Relaxed surfaces of BaPbS4 (I4)

Miller indices refer to the conventional cell with roughly a = 6.3 Å, c = 8.1 Å. A slab's termination, or an adsorbate's site, needn't be the most stable one. Unless it was free, the lattice is the bulk crystal's, which may come from another functional.

A (112) slab (5 Ba, 5 Pb and 20 S atoms), relaxed in r2SCAN with the first 8 atoms held:
30
Lattice="5.9665 0 0 0 8.8405 0 0 0 29.0662" pbc="T T F"
S 1.62 2.368 12.259
S 3.361 6.472 13.838
Ba 1.279 0 14.385
S 4.011 3.245 14.427
Pb 1.299 4.42 14.363
S 4.245 1.175 14.639
S 4.895 6.789 15.228
S 0.669 2.052 16.807
S 2.578 6.646 7.961
Ba 0.532 0.172 8.502
S 3.296 3.367 8.506
Pb 0.903 4.655 8.792
S 3.465 1.311 8.872
S 4.148 6.949 9.317
S 0.06 2.088 10.898
S 0.731 7.712 11.333
S 1.011 5.646 11.447
Ba 3.991 4.464 11.456
Pb 3.867 0.117 11.555
Ba 4.456 4.405 17.41
S 1.463 5.529 17.546
S 1.395 7.615 17.48
Pb 4.636 0.018 17.616
S 2.223 2.243 18.189
S 4.17 6.715 19.645
Pb 1.488 4.478 20.208
S 4.974 1.183 20.28
Ba 1.929 0.032 20.393
S 4.968 3.269 20.36
S 5.79 6.574 20.957

A (110) slab (4 Ba, 4 Pb and 16 S atoms), relaxed in r2SCAN with the first 12 atoms held:
24
Lattice="5.9665 0 0 -0.5829 5.938 0 0 0 33.1645" pbc="T T F"
S 0.454 2.251 12.32
S 2.845 0.083 13.197
Pb 0.133 0.146 14.372
Ba 2.805 3.094 14.372
S -0.195 2.839 15.547
S 2.196 0.672 16.424
S 3.146 5.22 16.741
S 5.537 3.052 17.617
Ba 0.113 0.125 18.792
Pb 2.825 3.115 18.792
S 2.497 5.808 19.968
S 4.887 3.641 20.844
S 3.977 4.184 7.951
S 5.566 3.025 8.718
Ba 0.159 0.054 9.875
Pb 3.056 3.003 10.191
S 2.518 5.703 11.128
S 4.972 3.743 12.153
S 0.548 2.345 21.012
S 2.738 0.094 22.036
Pb -0.002 0.366 22.974
Ba 2.73 3.132 23.289
S -0.225 2.866 24.447
S 1.084 1.398 25.214

A (112) slab (5 Ba, 5 Pb and 20 S atoms), relaxed in r2SCAN with the first 12 atoms held:
30
Lattice="5.9665 0 0 0 8.8405 0 0 0 30.0561" pbc="T T F"
S 0.087 2.052 12.448
Pb 3.99 0 12.973
Ba 3.971 4.42 12.995
S 0.736 7.665 13.037
S 0.971 5.595 13.249
S 1.62 2.368 13.838
S 3.361 6.472 15.417
Pb 1.299 4.42 15.942
Ba 1.279 0 15.964
S 4.011 3.245 16.006
S 4.245 1.175 16.218
S 4.895 6.789 16.807
S 1.632 2.861 8.381
S 2.68 6.438 9.444
S 3.247 3.069 9.67
Ba 0.761 0.119 9.983
S 3.717 1.125 10.263
Pb 0.764 4.635 10.39
S 4.27 6.768 10.76
S 0.847 2.238 18.151
Pb 4.004 0.214 19.128
Ba 4.868 4.51 19.1
S 1.463 7.866 19.05
S 1.95 5.868 19.44
S 2.396 2.535 19.548
Ba 0.992 0.883 21.724
S 4.522 2.844 21.91
S 3.903 8.384 21.897
S 5.05 4.864 22.148
Pb 2.697 6.053 22.186

A (101) slab (6 Ba, 6 Pb and 24 S atoms), relaxed in r2SCAN with the first 18 atoms held:
36
Lattice="6.2512 0 0 0 10.1647 0 0 0 30.5878" pbc="T T F"
S 0.844 2.461 12.227
S 3.969 7.544 12.227
Pb 3.126 4.242 12.829
Pb 0 9.325 12.829
S 3.745 1.439 13.537
S 0.62 6.522 13.537
S 2.506 0.402 14.868
S 5.631 5.484 14.868
Ba 0 2.343 15.312
Ba 3.126 7.426 15.312
S 2.282 4.462 16.178
S 5.408 9.544 16.178
S 3.969 3.699 17.156
S 0.844 8.782 17.156
Pb 3.126 0.398 17.759
Pb 0 5.48 17.759
S 0.62 2.677 18.466
S 3.745 7.76 18.466
Pb 0.105 3.139 8.426
S 3.937 4.662 8.432
S 0.469 0.456 8.548
S 2.485 4.222 9.872
S 5.665 9.486 9.945
Ba 3.087 1.051 10.396
Ba 6.196 6.363 10.359
S 5.554 3.248 11.069
S 2.277 8.314 11.251
S 5.4 1.648 19.54
S 2.412 6.75 19.714
Ba 3.032 3.522 20.344
Ba 6.187 8.846 20.307
S 2.488 0.413 20.766
S 5.452 5.703 20.841
S 0.768 5.283 22.16
S 3.617 9.515 22.157
Pb 3.211 6.832 22.324

A (103) slab (5 Ba, 5 Pb and 20 S atoms), relaxed in r2SCAN with the first 12 atoms held:
30
Lattice="6.2512 0 0 3.1256 10.1973 0 0 0 27.5026" pbc="T T F"
S 6.871 7.6 11.497
Pb 3.126 0.198 12.232
S 5.631 6.048 12.16
S 2.282 4.52 12.813
S 3.969 3.38 13.301
Ba 3.126 7.533 13.488
S 0.62 1.852 13.954
S 5.631 0.3 14.617
Pb 6.251 4.647 14.689
S 5.408 8.969 15.27
S 7.095 7.829 15.757
Ba 3.126 1.785 15.945
S 5.034 6.08 7.993
S 6.938 5.258 8.32
Ba 6.314 8.716 8.695
S 3.577 3.191 9.057
S 2.535 1.523 9.78
Pb 3.041 5.732 9.963
S 5.422 0.008 10.384
Ba 6.257 3.121 10.759
S 4.015 9.097 10.863
S 3.69 6.213 16.586
Pb 3.333 9.29 17.238
S 2.53 4.628 17.353
S 5.42 3.152 17.957
Ba 6.284 6.288 18.24
S 0.804 1.889 18.268
S 3.726 0.202 18.771
S 5.401 9.043 19.392
Pb 3.181 2.681 19.622
